Relaxed structures: PtGa2 on GaSb(001)

The contact is strained to fit the semiconductor's face, in one or more orientations, and the learned potential PET-MAD chose the terminations. DFT then relaxed each cell, with the semiconductor's middle held.

A periodic cell with two interfaces (Ga34Pt8Sb16), relaxed in r2SCAN:
58
Lattice="4.3361 4.3361 0 -4.3361 4.3361 0 -0.0071 0.0207 36.7081" pbc="T T T"
Ga -2.168 2.168 0.767
Ga 2.168 2.168 0.767
Sb -2.168 4.336 2.3
Sb 2.168 4.336 2.3
Ga 0 4.336 3.833
Ga 0 8.672 3.833
Sb 0 2.168 5.366
Sb 0 6.504 5.366
Ga -2.168 6.504 6.89
Ga 2.168 6.504 6.89
Sb -2.165 4.336 8.431
Sb 2.171 4.336 8.431
Ga -4.333 4.336 9.97
Ga 0.003 4.336 9.97
Sb 0.01 2.168 11.572
Sb 0.01 6.504 11.572
Ga -2.159 2.171 13.372
Ga -2.159 6.507 13.372
Ga -4.329 4.338 13.594
Ga 0.007 4.338 13.594
Pt -2.161 4.339 14.78
Pt 2.175 4.339 14.78
Ga -2.162 2.171 16.278
Ga -2.162 6.507 16.278
Ga -4.328 4.341 16.392
Ga 0.008 4.341 16.392
Pt 0.006 2.173 17.698
Pt 0.006 6.51 17.698
Ga -2.162 2.179 19.121
Ga -4.333 4.343 19.121
Ga 0.003 4.343 19.121
Ga -2.162 6.515 19.121
Pt -2.165 4.347 20.543
Pt 2.171 4.347 20.543
Ga -4.332 4.352 21.85
Ga 0.004 4.352 21.85
Ga -2.164 2.179 21.962
Ga -2.164 6.515 21.962
Pt 0.003 2.185 23.46
Pt 0.003 6.521 23.46
Ga -4.335 4.353 24.646
Ga 0.001 4.353 24.646
Ga -2.166 2.189 24.866
Ga 2.17 2.189 24.866
Sb -2.173 4.359 26.666
Sb 2.163 4.359 26.666
Ga -0.005 0.022 28.268
Ga -0.005 4.358 28.268
Sb -0.007 2.19 29.805
Sb -0.007 6.526 29.805
Ga -2.175 2.189 31.342
Ga 2.161 2.189 31.342
Sb -2.175 4.357 32.875
Sb 2.161 4.357 32.875
Ga -0.007 0.021 34.408
Ga -0.007 4.357 34.408
Sb -0.007 2.189 35.942
Sb -0.007 6.525 35.942

A periodic cell with two interfaces (Ga74Pt21Sb36), relaxed in r2SCAN:
131
Lattice="4.3361 4.3361 0 -8.6722 8.6722 0 4.2259 -4.2915 41.3854" pbc="T T T"
Ga -2.168 2.168 0.766
Ga 2.168 2.168 0.766
Ga -6.504 6.504 0.766
Ga -2.168 6.504 0.766
Sb -2.168 4.336 2.3
Sb 2.168 4.336 2.3
Sb -6.504 8.672 2.3
Sb -2.168 8.672 2.3
Ga 0 0 3.833
Ga -4.336 4.336 3.833
Ga 0 4.336 3.833
Ga -4.336 8.672 3.833
Sb 0 2.168 5.366
Sb -4.336 6.504 5.366
Sb 0 6.504 5.366
Sb -4.336 10.84 5.366
Ga 2.167 2.141 6.947
Ga 2.169 6.432 6.869
Ga -2.173 6.508 6.922
Ga -6.5 6.579 6.9
Sb -2.164 4.257 8.371
Sb -2.163 8.747 8.413
Sb 2.166 4.322 8.476
Sb -6.493 8.665 8.565
Ga 0.014 8.636 9.913
Ga -0.041 4.297 9.963
Ga 4.299 4.337 10.088
Ga -4.251 8.742 10.083
Sb -3.601 6.422 11.443
Sb -0.639 6.477 11.426
Sb -0.08 2.203 11.595
Sb 4.283 2.221 11.77
Ga 1.958 1.742 13.288
Pt -1.608 2.243 13.745
Pt 1.445 -0.74 13.752
Pt -4.381 5.232 13.8
Ga -4.765 7.749 13.791
Ga -2.545 9.773 13.824
Ga -1.929 4.694 13.941
Ga 0.278 7.003 13.94
Ga 3.35 4.192 13.956
Pt 2.084 2.873 15.66
Ga 2.398 0.372 15.82
Ga -0.408 3.228 15.797
Ga 1.72 5.459 15.84
Pt -3.674 8.702 15.808
Ga 4.651 2.561 15.856
Pt -0.813 5.806 15.885
Ga -1.102 8.39 15.873
Ga -3.331 6.187 15.959
Ga 1.055 1.872 17.817
Ga 3.116 3.936 17.791
Pt 1.334 -0.674 17.929
Pt -1.462 2.142 17.895
Ga -1.886 4.676 17.927
Ga 0.346 6.908 17.909
Ga -4.783 7.661 17.897
Ga -2.623 9.781 17.899
Pt -4.429 5.117 17.978
Pt 2.114 2.903 19.928
Ga -0.408 3.295 19.919
Ga 1.722 5.4 19.918
Ga 2.482 0.39 19.961
Ga 4.619 2.531 19.953
Pt -0.771 5.816 19.957
Ga -3.292 6.175 19.998
Ga -1.179 8.31 19.981
Pt -3.676 8.697 19.981
Pt -1.473 2.141 21.921
Pt 1.404 -0.761 21.981
Ga 1.07 1.792 22.007
Ga 3.19 3.95 22.015
Ga -1.922 4.681 21.97
Pt -4.45 5.115 22.013
Ga 0.323 6.926 22.002
Ga -4.723 7.631 22.082
Ga -2.654 9.695 22.12
Ga -0.408 3.241 23.935
Ga 4.632 2.542 24.037
Ga 1.788 5.463 24.014
Pt -0.794 5.753 24.001
Ga -1.142 8.284 24.049
Ga 2.45 0.297 24.08
Pt 2.102 2.893 24.094
Ga -3.367 6.164 24.103
Pt 4.949 -0.022 24.233
Ga 6.269 1.242 25.931
Ga -1.905 4.639 25.946
Ga 0.403 6.841 25.942
Pt 1.33 -0.668 26.138
Ga 1.136 1.79 26.092
Pt -1.374 2.189 26.081
Ga 3.176 4.029 26.063
Pt -4.355 4.95 26.141
Ga 3.813 -0.157 26.592
Sb 4.285 2.165 28.1
Sb -4.403 6.482 28.282
Sb -0.192 2.962 28.434
Sb -0.135 5.917 28.447
Ga 6.399 2.178 29.775
Ga 2.131 2.31 29.773
Ga -2.31 6.512 29.908
Ga 2.022 6.574 29.956
Sb 2.046 0.066 31.28
Sb 6.396 0.048 31.384
Sb 2.141 4.393 31.444
Sb -2.366 4.391 31.499
Ga 4.199 0.053 32.875
Ga -0.104 4.374 32.92
Ga -0.028 0.052 32.958
Ga -0.183 8.727 33.017
Sb 4.211 -2.084 34.483
Sb -0.099 2.22 34.483
Sb 4.234 2.2 34.465
Sb -0.117 6.531 34.489
Ga 2.058 2.213 36.02
Ga 6.394 2.213 36.02
Ga -2.278 6.549 36.02
Ga 2.058 6.549 36.02
Sb 2.058 0.045 37.553
Sb 6.394 0.045 37.553
Sb -2.278 4.381 37.553
Sb 2.058 4.381 37.553
Ga 4.226 0.045 39.086
Ga -0.11 4.381 39.086
Ga 4.226 4.381 39.086
Ga -0.11 8.717 39.086
Sb 4.226 -2.123 40.619
Sb -0.11 2.213 40.619
Sb 4.226 2.213 40.619
Sb -0.11 6.549 40.619
